Relaxed surfaces of KPdVO4 (C2/m)

Miller indices refer to the conventional cell with roughly a = 8.8 Å, b = 9.5 Å, c = 6.7 Å, beta = 127.1°. A slab's termination, or an adsorbate's site, needn't be the most stable one. Unless it was free, the lattice is the bulk crystal's, which may come from another functional.

A (001) slab with H added as an adsorbate (1 H, 4 K, 16 O, 4 Pd and 4 V atoms, net moment 0.5 μB), relaxed in r2SCAN+rVV10 with the first 15 atoms held:
29
Lattice="6.4809 0 0 -0.4974 6.4618 0 0 0 26.172" pbc="T T F"
K 5.825 0.771 7.123
O 5.449 3.557 7.773
O 3.413 5.487 7.88
Pd 3.504 3.549 8.257
O 3.618 1.602 8.524
O 1.576 3.557 8.678
V 3.389 0.059 9.172
V -0.015 3.334 9.17
O 6.247 1.75 9.742
O 1.319 6.279 9.739
Pd 5.875 6.279 10.149
O 5.995 4.338 10.52
O 3.921 6.253 10.555
K 4.593 2.281 11.786
K 1.925 4.758 11.886
O 2.847 0.479 13.349
O 0.905 2.707 13.261
Pd 0.89 0.694 13.667
O 5.402 0.861 13.787
O 0.267 5.216 14.393
V 4.036 0.286 14.55
H 5.07 5.033 14.588
V 0.634 3.55 14.751
O 4.09 4.977 14.785
Pd 3.867 3.051 15.566
O 5.842 2.889 15.674
O 1.937 3.347 15.837
O 3.681 1.069 16.048
K 1.029 0.939 16.728

A (001) slab (4 K, 16 O, 4 Pd and 4 V atoms), relaxed in r2SCAN+rVV10 with the first 15 atoms held:
28
Lattice="6.4809 0 0 -0.4974 6.4618 0 0 0 26.172" pbc="T T F"
K 5.825 0.771 7.123
O 5.449 3.557 7.773
O 3.413 5.487 7.88
Pd 3.504 3.549 8.257
O 3.618 1.602 8.524
O 1.576 3.557 8.678
V 3.389 0.059 9.172
V -0.015 3.334 9.17
O 6.247 1.75 9.742
O 1.319 6.279 9.739
Pd 5.875 6.279 10.149
O 5.995 4.338 10.52
O 3.921 6.253 10.555
K 4.593 2.281 11.786
K 1.925 4.758 11.886
O 2.595 0.799 13.116
O 0.505 2.72 13.131
Pd 0.637 0.768 13.486
O 5.195 0.762 13.947
O 0.277 5.311 13.934
V 3.619 0.463 14.495
V 0.081 3.725 14.498
O 5 3.439 15.044
O 2.935 5.348 15.043
Pd 3.065 3.416 15.4
O 3.154 1.474 15.836
O 1.123 3.348 15.843
K 0.646 0.784 16.502

A (001) slab (4 K, 16 O, 4 Pd and 4 V atoms), relaxed in HSE06+D4 with the first 15 atoms held:
28
Lattice="6.4809 0 0 -0.4974 6.4618 0 0 0 26.172" pbc="T T F"
K 5.825 0.771 7.123
O 5.449 3.557 7.773
O 3.413 5.487 7.88
Pd 3.504 3.549 8.257
O 3.618 1.602 8.524
O 1.576 3.557 8.678
V 3.389 0.059 9.172
V -0.015 3.334 9.17
O 6.247 1.75 9.742
O 1.319 6.279 9.739
Pd 5.875 6.279 10.149
O 5.995 4.338 10.52
O 3.921 6.253 10.555
K 4.593 2.281 11.786
K 1.925 4.758 11.886
O 2.653 0.818 13.236
O 0.579 2.76 13.279
Pd 0.7 0.819 13.625
O 5.251 0.833 13.987
O 0.331 5.348 14.002
V 3.708 0.584 14.585
V 0.137 3.786 14.6
O 5.06 3.571 15.138
O 3.023 5.529 15.267
Pd 3.13 3.583 15.523
O 3.211 1.637 15.845
O 1.18 3.585 15.958
K 0.826 6.339 16.675

A (001) slab with H added as an adsorbate (1 H, 4 K, 16 O, 4 Pd and 4 V atoms, net moment 1 μB), relaxed in HSE06+D4 with the first 15 atoms held:
29
Lattice="6.4809 0 0 -0.4974 6.4618 0 0 0 26.172" pbc="T T F"
K 5.825 0.771 7.123
O 5.449 3.557 7.773
O 3.413 5.487 7.88
Pd 3.504 3.549 8.257
O 3.618 1.602 8.524
O 1.576 3.557 8.678
V 3.389 0.059 9.172
V -0.015 3.334 9.17
O 6.247 1.75 9.742
O 1.319 6.279 9.739
Pd 5.875 6.279 10.149
O 5.995 4.338 10.52
O 3.921 6.253 10.555
K 4.593 2.281 11.786
K 1.925 4.758 11.886
O 2.904 0.465 13.466
O 1.113 2.75 13.473
Pd 0.955 0.774 13.777
O 5.512 1.115 13.891
O 0.303 5.274 14.176
V 4.088 0.551 14.714
V 0.73 3.75 14.809
H 5.192 5.311 14.767
O 4.295 5.319 15.166
Pd 3.986 3.411 15.729
O 5.955 3.167 15.78
O 2.051 3.753 15.869
O 3.738 1.473 16.166
K 1.187 1.353 16.941
